Relaxed structures: P31c Si3N4(10-10) on P42/nmc Zn3P2(100)

2 cells of Si3N4(10-10) on 1 of Zn3P2(100), with [1-210] along [010]; the film is strained by +3.2% and +0.7% in the plane and −1.2% along its normal. The learned potential PET-MAD placed the film on the substrate, for up to three pairs of terminations. DFT then relaxed up to 6 Å on each side of the interface, with the rest of the substrate held and the rest of the film rigid, and the same atoms of each slab alone.

The interface (96 N, 48 P, 72 Si and 72 Zn atoms), relaxed in r2SCAN+rVV10:
288
Lattice="7.9961 0 0 0 11.3062 0 0 0 57.6" pbc="T T F"
P 3.99 2.56 7.168
P 0.003 3.18 7.214
P 4 8.448 7.284
P 0 8.482 7.266
Zn 1.988 7.54 7.694
Zn 6.008 7.536 7.694
Zn 1.491 1.637 8.002
Zn 6.547 1.628 8.024
Zn 2.529 4.128 7.965
Zn 5.471 4.112 7.968
Zn 3.995 10.134 8.809
Zn 0.003 10.111 8.873
Zn 4.008 1.658 9.385
Zn 0.01 4.201 9.415
P 5.988 5.747 9.455
P 2.014 5.752 9.46
Zn 0.001 7.161 9.473
Zn 4.002 7.196 9.522
P 2.012 11.27 9.461
P 5.982 11.266 9.464
Zn 1.729 1.329 11.441
Zn 6.274 1.325 11.442
P 3.996 2.827 11.391
P 7.995 2.925 11.384
Zn 2.301 4.459 11.439
Zn 5.705 4.453 11.437
P 0.005 8.497 11.42
P 4.004 8.492 11.467
Zn 2.005 9.634 11.475
Zn 6.003 9.634 11.479
Zn 3.998 6.86 13.153
Zn 0 6.96 13.155
P 2.03 0 13.384
P 5.967 0 13.384
Zn 3.998 1.656 13.389
Zn 0 3.997 13.441
P 1.969 5.653 13.445
P 6.028 5.653 13.445
Zn 3.998 9.999 13.675
Zn 0 10.1 13.677
Zn 1.738 1.206 15.414
Zn 6.259 1.206 15.414
P 0 2.788 15.414
P 3.998 2.774 15.414
Zn 2.259 4.346 15.414
Zn 5.737 4.346 15.414
Zn 1.973 7.309 15.414
Zn 6.023 7.309 15.414
P 3.998 8.427 15.414
P 0 8.518 15.414
Zn 3.998 9.999 17.153
Zn 0 10.1 17.152
P 2.03 0 17.444
P 5.967 0 17.444
Zn 3.998 1.656 17.439
Zn 0 3.997 17.387
P 1.969 5.653 17.383
P 6.028 5.653 17.383
Zn 3.998 6.86 17.674
Zn 0 6.96 17.673
Zn 1.739 1.307 19.412
Zn 6.257 1.307 19.412
P 0 2.879 19.412
P 3.998 2.865 19.412
Zn 2.261 4.447 19.412
Zn 5.736 4.447 19.412
P 3.998 8.441 19.412
P 0 8.532 19.412
Zn 2.025 9.65 19.412
Zn 5.971 9.65 19.412
Zn 3.998 6.86 21.15
Zn 0 6.96 21.151
P 2.03 0 21.381
P 5.967 0 21.381
Zn 3.998 1.656 21.385
Zn 0 3.997 21.437
P 1.969 5.653 21.442
P 6.028 5.653 21.442
Zn 3.998 9.999 21.671
Zn 0 10.1 21.673
Zn 1.738 1.206 23.41
Zn 6.259 1.206 23.41
P 0 2.788 23.41
P 3.998 2.774 23.41
Zn 2.259 4.346 23.41
Zn 5.737 4.346 23.41
Zn 1.973 7.309 23.41
Zn 6.023 7.309 23.41
P 3.998 8.427 23.41
P 0 8.518 23.41
P 1.95 5.627 25.348
Zn 4.019 9.921 25.297
Zn 7.974 10.034 25.269
P 5.975 0.026 25.422
Zn 3.979 1.576 25.421
P 6.045 5.594 25.391
P 2.024 11.3 25.363
Zn 7.973 3.896 25.454
Zn 7.98 6.94 25.592
Zn 4.003 6.598 25.875
Zn 1.601 1.275 27.297
P 4.038 8.452 27.285
P 7.989 8.566 27.262
Zn 6.321 1.349 27.352
P 4.01 2.866 27.397
Zn 2.11 4.287 27.451
P 0.003 2.995 27.583
Zn 5.868 4.331 27.59
Zn 2.019 9.486 27.728
Zn 6.012 9.487 27.925
Zn 7.959 6.765 28.765
P 1.982 5.797 29.189
Zn 3.927 7.041 29.227
P 2.037 11.303 29.218
Zn 3.974 1.516 29.274
P 6.035 0.053 29.36
P 5.948 5.856 29.389
Zn 3.998 10.156 29.725
Zn 1.081 5.172 31.164
Zn 0.987 10.946 31.164
Si 4.318 2.395 31.507
Si 4.284 7.972 31.502
Si 5.949 5.313 31.623
Si 5.97 11.015 31.64
N 4.707 9.728 31.718
N 4.794 4.038 31.886
N 7.514 5.039 32.221
N 5.269 1.165 32.291
N 5.27 6.815 32.289
N 7.491 10.663 32.262
N 2.778 2.633 32.356
N 2.774 8.274 32.357
N 2.358 11.184 32.528
N 2.388 5.523 32.551
Si 3.342 4.211 32.88
Si 3.288 9.863 32.866
Si 2.333 1.318 33.41
Si 2.33 6.955 33.423
Si 7.877 5.369 33.887
Si 7.877 11.026 33.92
Si 5.322 1.31 34.047
Si 5.322 6.955 34.044
N 0.712 1.284 34.139
N 0.711 6.936 34.137
N 6.188 2.728 34.546
N 6.223 5.555 34.538
N 6.186 8.386 34.531
N 3.702 9.823 34.547
N 6.217 11.21 34.547
N 3.669 1.333 34.577
N 3.7 4.168 34.576
N 3.671 6.991 34.582
N 0.738 4.081 34.766
N 0.742 9.732 34.77
Si 7.881 2.552 35.023
Si 7.88 8.2 35.019
Si 5.354 4.163 35.106
Si 5.351 9.814 35.105
Si 2.298 4.174 35.62
Si 2.304 9.826 35.618
Si 3.33 1.352 36.252
Si 3.33 7.002 36.255
N 2.337 2.729 36.612
N 2.414 5.565 36.642
N 2.34 8.384 36.611
N 2.42 11.215 36.64
N 7.646 2.233 36.721
N 7.644 7.89 36.718
N 5.397 4.048 36.836
N 5.388 9.698 36.833
N 4.848 1.237 37.132
N 4.848 6.891 37.132
Si 6.038 2.513 37.372
Si 6.038 8.166 37.372
Si 1.035 2.509 37.75
Si 1.035 8.162 37.75
Si 5.034 5.335 37.944
Si 5.034 10.988 37.944
Si 2.038 5.338 38.324
Si 2.038 10.992 38.324
N 0.847 4.065 38.563
N 0.847 9.718 38.563
N 1.391 1.222 38.869
N 1.391 6.875 38.869
N 3.646 5.034 38.957
N 3.646 10.688 38.957
N 6.429 2.737 39.056
N 6.345 5.546 39.084
N 6.429 8.39 39.056
N 6.345 11.199 39.084
Si 7.337 4.172 39.459
Si 7.337 9.825 39.459
Si 6.299 1.34 40.061
Si 6.299 6.993 40.061
Si 1.325 1.348 40.602
Si 3.872 5.371 40.644
Si 1.325 7.002 40.602
Si 3.872 11.024 40.644
N 4.72 1.253 40.85
N 4.72 6.906 40.85
N 2.187 5.568 41.14
N 2.187 11.221 41.14
N 7.663 1.349 41.159
N 2.188 2.74 41.177
N 7.663 4.17 41.162
N 7.663 7.002 41.159
N 2.188 8.393 41.177
N 7.663 9.823 41.162
N 4.723 4.079 41.465
N 4.723 9.732 41.465
Si 3.872 2.546 41.675
Si 1.325 4.175 41.715
Si 3.872 8.199 41.675
Si 1.325 9.828 41.715
Si 6.299 4.168 42.261
Si 6.299 9.821 42.261
Si 7.338 1.346 42.862
Si 7.338 7 42.862
N 6.346 2.721 43.239
N 6.346 8.374 43.239
N 6.428 5.566 43.265
N 6.428 11.219 43.265
N 3.645 2.208 43.36
N 1.388 4.046 43.449
N 3.645 7.861 43.36
N 1.388 9.7 43.449
N 0.85 1.237 43.757
N 0.85 6.891 43.757
Si 2.039 2.513 43.996
Si 2.039 8.166 43.996
Si 5.033 2.509 44.374
Si 5.033 8.162 44.374
Si 1.036 5.335 44.568
Si 1.036 10.988 44.568
Si 6.036 5.338 44.948
Si 6.036 10.992 44.948
N 4.845 4.065 45.188
N 4.845 9.718 45.188
N 5.389 1.222 45.493
N 5.389 6.875 45.493
N 7.644 5.034 45.581
N 7.644 10.688 45.581
N 2.4 2.719 45.677
N 2.345 5.542 45.664
N 2.4 8.372 45.677
N 2.345 11.195 45.664
Si 3.306 4.159 46.04
Si 3.306 9.812 46.04
Si 2.287 1.306 46.672
Si 2.287 6.959 46.672
Si 5.304 1.295 47.209
Si 5.304 6.948 47.209
Si 7.896 5.337 47.32
Si 7.896 10.99 47.32
N 0.816 1.183 47.609
N 0.816 6.836 47.609
N 3.654 1.286 47.722
N 3.63 4.19 47.712
N 6.167 5.512 47.725
N 3.654 6.939 47.722
N 3.63 9.843 47.712
N 6.167 11.165 47.725
N 5.988 2.623 48.027
N 5.988 8.276 48.027
N 0.73 4.105 48.232
Si 5.272 4.134 48.177
N 0.73 9.758 48.232
Si 5.272 9.787 48.177
Si 0.576 2.4 48.917
Si 2.33 4.191 48.886
Si 0.576 8.053 48.917
Si 2.33 9.844 48.886
Si 3.24 1.406 49.394
Si 3.24 7.059 49.394
N 2.191 2.662 49.638
N 2.191 8.315 49.638
Si 6.073 2.376 49.824
Si 6.073 8.029 49.824
N 5.333 4.006 49.999
N 2.84 5.436 50
N 5.333 9.659 49.999
N 2.84 11.089 50
N 7.588 1.986 50.175
N 7.588 7.639 50.175
N 4.777 1.319 50.304
N 4.777 6.972 50.304
Si 4.474 5.322 50.439
Si 4.474 10.975 50.439

The strained slab of P31c Si3N4(10-10) alone (96 N and 72 Si atoms), relaxed in r2SCAN+rVV10:
168
Lattice="7.9961 0 0 0 11.3062 0 0 0 32" pbc="T T F"
Si 4.494 2.561 6.694
Si 4.494 8.214 6.694
N 4.797 4.204 6.843
N 4.797 9.857 6.843
N 7.605 4.881 6.963
N 7.604 10.534 6.962
N 5.353 1.247 7.141
N 5.354 6.9 7.141
N 2.86 2.677 7.151
N 2.86 8.33 7.151
Si 6.087 5.275 7.327
Si 6.086 10.928 7.327
N 2.216 5.552 7.514
N 2.216 11.205 7.515
Si 3.262 4.293 7.755
Si 3.262 9.946 7.755
Si 0.598 5.293 8.22
Si 0.597 10.946 8.22
Si 2.346 1.433 8.258
Si 2.345 7.086 8.258
N 0.74 1.344 8.902
N 0.74 6.998 8.902
Si 5.282 1.384 8.964
Si 5.282 7.037 8.964
N 5.995 5.511 9.12
N 5.995 11.164 9.12
N 3.638 1.428 9.439
N 6.18 2.759 9.419
N 3.663 4.17 9.43
N 3.638 7.081 9.439
N 6.179 8.412 9.419
N 3.663 9.823 9.431
N 0.842 4.07 9.519
N 0.842 9.723 9.519
Si 7.907 2.582 9.807
Si 7.907 8.236 9.807
Si 5.311 4.184 9.947
Si 5.311 9.837 9.947
Si 2.302 4.19 10.483
Si 2.302 9.843 10.484
Si 3.314 1.392 11.114
Si 3.314 7.045 11.114
N 7.66 2.302 11.533
N 2.361 2.776 11.5
N 2.415 5.602 11.484
N 7.66 7.955 11.533
N 2.361 8.429 11.5
N 2.415 11.255 11.484
N 5.412 4.113 11.667
N 5.412 9.766 11.667
N 4.854 1.287 11.971
N 4.854 6.94 11.971
Si 6.043 2.563 12.21
Si 6.043 8.216 12.21
Si 1.04 2.558 12.588
Si 1.04 8.212 12.588
Si 5.04 5.385 12.783
Si 5.04 11.038 12.783
Si 2.044 5.388 13.163
Si 2.044 11.041 13.163
N 0.853 4.114 13.402
N 0.853 9.767 13.402
N 1.397 1.272 13.708
N 1.397 6.925 13.708
N 3.652 5.084 13.796
N 3.652 10.737 13.796
N 6.435 2.787 13.894
N 6.351 5.596 13.922
N 6.435 8.44 13.894
N 6.351 11.249 13.922
Si 7.343 4.221 14.297
Si 7.343 9.874 14.297
Si 6.305 1.39 14.899
Si 6.305 7.043 14.899
Si 1.33 1.398 15.441
Si 1.33 7.051 15.441
Si 3.878 5.42 15.482
Si 3.878 11.073 15.482
N 4.726 1.303 15.689
N 4.726 6.956 15.689
N 7.669 1.398 15.998
N 2.194 2.79 16.015
N 7.668 4.219 16.001
N 2.193 5.617 15.978
N 7.669 7.051 15.998
N 2.194 8.443 16.015
N 7.668 9.873 16.001
N 2.193 11.271 15.978
N 4.729 4.128 16.304
N 4.729 9.782 16.304
Si 3.878 2.595 16.513
Si 3.878 8.249 16.513
Si 1.331 4.225 16.554
Si 1.331 9.878 16.554
Si 6.304 4.217 17.1
Si 6.304 9.87 17.1
Si 7.343 1.396 17.701
Si 7.343 7.049 17.701
N 6.352 2.771 18.077
N 6.434 5.615 18.103
N 6.352 8.424 18.077
N 6.434 11.269 18.103
N 3.65 2.257 18.199
N 3.65 7.91 18.199
N 1.393 4.096 18.287
N 1.393 9.749 18.287
N 0.855 1.287 18.595
N 0.855 6.94 18.595
Si 2.045 2.563 18.834
Si 2.045 8.216 18.834
Si 5.038 2.558 19.213
Si 5.038 8.212 19.213
Si 1.042 5.385 19.407
Si 1.042 11.038 19.407
Si 6.042 5.388 19.787
Si 6.042 11.041 19.787
N 4.851 4.114 20.026
N 4.851 9.767 20.026
N 5.395 1.272 20.332
N 5.395 6.925 20.332
N 7.65 5.084 20.42
N 7.65 10.737 20.42
N 2.406 2.768 20.516
N 2.351 5.592 20.502
N 2.406 8.421 20.516
N 2.351 11.245 20.502
Si 3.312 4.209 20.879
Si 3.312 9.862 20.879
Si 2.293 1.356 21.511
Si 2.293 7.009 21.511
Si 5.31 1.344 22.047
Si 5.31 6.997 22.047
Si 7.901 5.387 22.158
Si 7.901 11.04 22.158
N 0.822 1.233 22.448
N 0.822 6.886 22.448
N 3.66 1.335 22.561
N 3.635 4.24 22.551
N 6.172 5.562 22.564
N 3.66 6.988 22.561
N 3.635 9.893 22.551
N 6.172 11.215 22.564
N 5.994 2.673 22.866
N 5.994 8.326 22.866
Si 5.277 4.184 23.015
Si 5.277 9.837 23.015
N 0.736 4.154 23.07
N 0.736 9.808 23.07
Si 2.336 4.24 23.725
Si 2.336 9.893 23.725
Si 0.582 2.45 23.755
Si 0.582 8.103 23.755
Si 3.246 1.456 24.233
Si 3.246 7.109 24.233
N 2.197 2.711 24.477
N 2.197 8.364 24.477
Si 6.079 2.426 24.663
Si 6.079 8.079 24.663
N 5.339 4.056 24.837
N 2.846 5.486 24.839
N 5.339 9.709 24.837
N 2.846 11.139 24.839
N 7.594 2.035 25.013
N 7.594 7.688 25.013
N 4.783 1.369 25.142
N 4.783 7.022 25.142
Si 4.48 5.372 25.278
Si 4.48 11.025 25.278

The interface (96 N, 48 P, 72 Si and 72 Zn atoms), relaxed in r2SCAN+rVV10:
288
Lattice="7.9961 0 0 0 11.3062 0 0 0 57.6" pbc="T T F"
P 1.839 5.68 7.278
P 6.174 5.688 7.284
Zn 0.004 4.202 7.438
P 2.176 11.277 7.379
P 5.828 11.275 7.379
Zn 4.002 1.472 7.664
Zn 4.003 6.363 7.677
Zn 4 9.873 7.655
Zn 0.003 10.644 7.706
Zn 0.013 6.938 7.946
P 0.004 2.759 9.263
Zn 2.233 4.597 9.312
Zn 5.778 4.595 9.311
P 4.011 8.226 9.335
Zn 1.818 1.324 9.419
Zn 6.189 1.324 9.418
P 4.003 2.999 9.372
P 0.014 8.713 9.403
Zn 2.134 9.66 9.528
Zn 5.886 9.661 9.516
Zn 4.002 6.705 11.161
Zn 0.003 7.058 11.184
Zn 4.005 1.707 11.328
Zn 0.009 3.899 11.318
P 2.069 0.017 11.378
P 5.94 0.014 11.376
P 1.908 5.642 11.437
P 6.093 5.642 11.437
Zn 0.008 10.118 11.631
Zn 4.006 10.014 11.702
Zn 1.738 1.206 13.382
Zn 6.259 1.206 13.382
P 0 2.788 13.382
P 3.998 2.774 13.382
Zn 2.259 4.346 13.382
Zn 5.737 4.346 13.382
Zn 1.973 7.309 13.382
Zn 6.023 7.309 13.382
P 3.998 8.427 13.382
P 0 8.518 13.382
Zn 3.998 9.999 15.121
Zn 0 10.1 15.119
P 2.03 0 15.411
P 5.967 0 15.411
Zn 3.998 1.656 15.407
Zn 0 3.997 15.355
P 1.969 5.653 15.35
P 6.028 5.653 15.35
Zn 3.998 6.86 15.642
Zn 0 6.96 15.641
Zn 1.739 1.307 17.38
Zn 6.257 1.307 17.38
P 0 2.879 17.38
P 3.998 2.865 17.38
Zn 2.261 4.447 17.38
Zn 5.736 4.447 17.38
P 3.998 8.441 17.38
P 0 8.532 17.38
Zn 2.025 9.65 17.38
Zn 5.971 9.65 17.38
Zn 3.998 6.86 19.117
Zn 0 6.96 19.119
P 2.03 0 19.348
P 5.967 0 19.348
Zn 3.998 1.656 19.353
Zn 0 3.997 19.405
P 1.969 5.653 19.409
P 6.028 5.653 19.409
Zn 3.998 9.999 19.639
Zn 0 10.1 19.64
Zn 1.738 1.206 21.378
Zn 6.259 1.206 21.378
P 0 2.788 21.378
P 3.998 2.774 21.378
Zn 2.259 4.346 21.378
Zn 5.737 4.346 21.378
Zn 1.973 7.309 21.378
Zn 6.023 7.309 21.378
P 3.998 8.427 21.378
P 0 8.518 21.378
Zn 3.998 9.999 23.117
Zn 0 10.1 23.115
P 1.969 5.653 23.346
P 6.028 5.653 23.346
P 2.03 0 23.407
P 5.967 0 23.407
Zn 3.998 1.656 23.403
Zn 0 3.997 23.351
Zn 3.998 6.86 23.639
Zn 0 6.96 23.637
Zn 1.834 1.374 25.324
Zn 6.24 1.393 25.285
P 3.998 8.474 25.293
P 0.043 2.878 25.372
P 3.972 2.884 25.37
Zn 5.701 4.491 25.387
Zn 2.34 4.584 25.437
P 7.928 8.496 25.377
Zn 1.971 9.552 25.549
Zn 5.954 9.707 25.626
Zn 0.04 4.331 27.184
P 2.117 0.013 27.289
P 6.013 0.164 27.276
Zn 4.063 7.115 27.25
Zn 7.911 7.078 27.306
Zn 4.129 1.728 27.398
P 5.971 5.678 27.364
P 2.005 5.818 27.402
Zn 4.169 10.302 28.036
Zn 7.973 10.646 28.106
Zn 5.822 3.9 28.832
Zn 2.165 4.136 28.966
Zn 1.715 1.277 29.229
P 4.231 8.368 29.239
P 7.789 8.65 29.236
P 0.009 2.981 29.275
Zn 2.022 8.428 29.272
P 3.947 2.768 29.478
Zn 4.556 6.984 30.998
Zn 4.475 1.232 31.119
Si 7.974 3.568 31.438
Si 7.887 9.206 31.377
Si 1.535 0.798 31.567
N 0.358 10.844 31.798
N 0.372 5.239 31.855
N 3.163 6.2 32.089
N 3.079 0.496 32.207
N 0.872 2.325 32.218
N 6.378 3.793 32.208
Si 1.514 6.426 32.244
N 0.837 8.024 32.221
N 6.351 9.448 32.236
N 5.961 1.073 32.354
N 5.893 6.715 32.412
Si 6.835 5.377 32.747
Si 6.878 11.04 32.734
Si 5.936 2.486 33.283
Si 5.929 8.165 33.302
Si 3.613 6.525 33.729
Si 3.453 0.878 33.83
Si 0.909 2.457 33.949
Si 0.865 8.22 33.948
N 4.307 2.453 34.037
N 4.309 8.119 34.053
N 1.735 6.646 34.168
N 1.768 3.889 34.448
N 1.809 1.082 34.5
N 7.247 2.512 34.48
N 7.236 5.348 34.454
N 7.235 8.172 34.498
N 1.772 9.559 34.493
N 7.258 11.011 34.452
N 4.325 5.247 34.686
N 4.321 10.907 34.701
Si 3.465 3.709 34.922
Si 3.475 9.382 34.939
Si 0.891 5.293 34.981
Si 0.912 11.007 35.016
Si 5.881 5.343 35.539
Si 5.884 11.006 35.526
Si 6.905 2.522 36.152
Si 6.899 8.183 36.17
N 5.922 3.905 36.528
N 5.918 9.562 36.526
N 5.995 1.088 36.55
N 3.228 3.414 36.625
N 5.993 6.74 36.551
N 3.227 9.049 36.632
N 0.994 5.247 36.711
N 0.958 10.872 36.747
N 0.429 2.417 37.038
N 0.429 8.07 37.038
Si 1.619 3.693 37.277
Si 1.619 9.346 37.277
Si 4.612 3.689 37.655
Si 4.612 9.342 37.655
Si 0.616 0.862 37.849
Si 0.616 6.515 37.849
Si 5.616 0.865 38.229
Si 5.616 6.518 38.229
N 4.425 5.244 38.468
N 4.425 10.898 38.468
N 4.968 2.402 38.774
N 4.968 8.055 38.774
N 7.223 0.561 38.863
N 7.223 6.214 38.863
N 1.926 1.073 38.989
N 2.01 3.917 38.961
N 1.926 6.726 38.989
N 2.01 9.57 38.961
Si 2.918 5.351 39.364
Si 2.918 11.005 39.364
Si 1.881 2.52 39.966
Si 1.881 8.173 39.966
Si 7.449 0.897 40.549
Si 4.902 2.528 40.508
Si 7.449 6.55 40.549
Si 4.902 8.181 40.508
N 0.301 2.433 40.756
N 0.301 8.086 40.756
N 5.765 1.094 41.045
N 5.765 6.747 41.045
N 3.245 2.529 41.065
N 5.765 3.92 41.082
N 3.244 5.349 41.068
N 3.245 8.182 41.065
N 5.765 9.573 41.082
N 3.244 11.003 41.068
N 0.304 5.259 41.371
N 0.304 10.912 41.371
Si 7.45 3.726 41.58
Si 4.903 5.355 41.621
Si 7.45 9.379 41.58
Si 4.903 11.008 41.621
Si 1.88 5.347 42.166
Si 1.88 11.001 42.166
Si 2.919 2.526 42.768
Si 2.919 8.179 42.768
N 1.927 3.901 43.144
N 1.927 9.554 43.144
N 2.009 1.092 43.17
N 2.009 6.746 43.17
N 7.222 3.387 43.265
N 7.222 9.04 43.265
N 4.965 5.226 43.354
N 4.965 10.879 43.354
N 4.427 2.417 43.662
N 4.427 8.07 43.662
Si 5.617 3.693 43.901
Si 5.617 9.346 43.901
Si 0.614 3.689 44.28
Si 0.614 9.342 44.28
Si 4.614 0.862 44.474
Si 4.614 6.515 44.474
Si 1.618 0.865 44.854
Si 1.618 6.518 44.854
N 0.427 5.244 45.093
N 0.427 10.898 45.093
N 0.971 2.402 45.399
N 0.971 8.055 45.399
N 3.225 0.561 45.487
N 3.225 6.214 45.487
N 5.923 1.069 45.569
N 5.977 3.898 45.583
N 5.923 6.722 45.569
N 5.977 9.552 45.583
Si 6.883 5.339 45.946
Si 6.883 10.992 45.946
Si 5.864 2.486 46.578
Si 5.864 8.139 46.578
Si 0.885 2.474 47.114
Si 0.885 8.128 47.114
Si 3.477 0.864 47.225
Si 3.477 6.517 47.225
N 4.394 2.363 47.515
N 4.394 8.016 47.515
N 1.748 1.039 47.63
N 7.231 2.465 47.628
N 7.207 5.37 47.618
N 1.748 6.692 47.63
N 7.231 8.118 47.628
N 7.207 11.023 47.618
N 1.569 3.803 47.933
N 1.569 9.456 47.933
Si 0.853 5.314 48.082
N 4.307 5.285 48.137
N 4.307 10.938 48.137
Si 0.853 10.967 48.082
Si 4.154 3.58 48.822
Si 5.908 5.37 48.792
Si 4.154 9.233 48.822
Si 5.908 11.023 48.792
Si 6.817 2.586 49.3
Si 6.817 8.239 49.3
N 5.768 3.841 49.544
N 5.768 9.495 49.544
Si 1.654 3.556 49.729
Si 1.654 9.209 49.729
N 6.418 0.963 49.906
N 0.914 5.186 49.904
N 6.418 6.616 49.906
N 0.914 10.839 49.904
N 3.17 3.165 50.08
N 3.17 8.819 50.08
N 0.358 2.499 50.209
N 0.358 8.152 50.209
Si 0.055 0.849 50.345
Si 0.055 6.502 50.345
